Relaxed crystal structures

KNa2ErI6 (C2), relaxed in r2SCAN+rVV10:
{"group": "C2", "cell": {"a": 7.965, "b": 13.826, "c": 7.618, "beta": 110.48}, "sites": [["K", "2a", 0, 0, 0], ["Na", "2a", 0, 0.6643, 0], ["Na", "2b", 0, 0.1549, 0.5], ["Er", "2a", 0, 0.3345, 0], ["I", "4c", 0.2194, 0.4921, 0.2545], ["I", "4c", 0.2268, 0.3222, 0.7579], ["I", "4c", 0.2474, 0.1872, 0.2533]]}

Li3ErI6 (C2), relaxed in r2SCAN+rVV10:
{"group": "C2", "cell": {"a": 7.357, "b": 12.723, "c": 7.362, "beta": 109.3}, "sites": [["Li", "2a", 0, 0, 0], ["Li", "2a", 0, 0.3429, 0], ["Li", "2b", 0, 0.5138, 0.5], ["Er", "2a", 0, 0.6701, 0], ["I", "4c", 0.2436, 0.503, 0.2529], ["I", "4c", 0.2465, 0.1667, 0.2448], ["I", "4c", 0.2495, 0.8372, 0.2438]]}

NaLi2ErI6 (C2), relaxed in r2SCAN+rVV10:
{"group": "C2", "cell": {"a": 7.401, "b": 12.836, "c": 7.656, "beta": 108.97}, "sites": [["Li", "2a", 0, 0, 0], ["Li", "2a", 0, 0.3388, 0], ["Na", "2b", 0, 0.5016, 0.5], ["Er", "2a", 0, 0.6664, 0], ["I", "4c", 0.2479, 0.5012, 0.2377], ["I", "4c", 0.2445, 0.1681, 0.2342], ["I", "4c", 0.2444, 0.8325, 0.235]]}

Li2ErCuBr6 (C2), relaxed in r2SCAN+rVV10:
{"group": "C2", "cell": {"a": 6.67, "b": 11.869, "c": 6.792, "beta": 108.61}, "sites": [["Li", "2a", 0, 0, 0], ["Li", "2b", 0, 0.505, 0.5], ["Er", "2a", 0, 0.6645, 0], ["Cu", "2a", 0, 0.3911, 0], ["Br", "4c", 0.2311, 0.3326, 0.7804], ["Br", "4c", 0.2463, 0.6523, 0.7481], ["Br", "4c", 0.2411, 0.0029, 0.7389]]}

Li2ErCuBr6 (C2), relaxed in HSEsol:
{"group": "C2", "cell": {"a": 6.642, "b": 12.1, "c": 6.838, "beta": 107.98}, "sites": [["Li", "2a", 0, 0, 0], ["Li", "2b", 0, 0.5135, 0.5], ["Er", "2a", 0, 0.6687, 0], ["Cu", "2a", 0, 0.3956, 0], ["Br", "4c", 0.2315, 0.3346, 0.7935], ["Br", "4c", 0.2474, 0.6485, 0.7517], ["Br", "4c", 0.2473, 0.0102, 0.7435]]}

Li2ErCuBr6 (C2), relaxed in PBEsol:
{"group": "C2", "cell": {"a": 6.625, "b": 12.055, "c": 6.857, "beta": 108.16}, "sites": [["Li", "2a", 0, 0, 0], ["Li", "2b", 0, 0.5102, 0.5], ["Er", "2a", 0, 0.6673, 0], ["Cu", "2a", 0, 0.4058, 0], ["Br", "4c", 0.2254, 0.3344, 0.7971], ["Br", "4c", 0.2459, 0.6483, 0.7499], ["Br", "4c", 0.2419, 0.0101, 0.7396]]}

Er3GaS6 (Cmc21), relaxed in r2SCAN+rVV10:
{"group": "Cmc2_1", "cell": {"a": 10.54, "b": 13.068, "c": 6.365}, "sites": [["Er", "4a", 0, 0.0973, 0], ["Er", "8b", 0.1844, 0.401, 0.0922], ["Ga", "4a", 0, 0.2982, 0.6271], ["S", "4a", 0, 0.2816, 0.2746], ["S", "4a", 0, 0.46, 0.7742], ["S", "8b", 0.1667, 0.2321, 0.8088], ["S", "8b", 0.1628, 0.0322, 0.2947]]}

Na3ErI6 (C2), relaxed in r2SCAN+rVV10:
{"group": "C2", "cell": {"a": 7.733, "b": 13.312, "c": 7.674, "beta": 110.1}, "sites": [["Na", "2a", 0, 0, 0], ["Na", "2a", 0, 0.3353, 0], ["Na", "2b", 0, 0.839, 0.5], ["Er", "2a", 0, 0.6672, 0], ["I", "4c", 0.2424, 0.8254, 0.2461], ["I", "4c", 0.2351, 0.6674, 0.759], ["I", "4c", 0.2419, 0.5093, 0.2459]]}
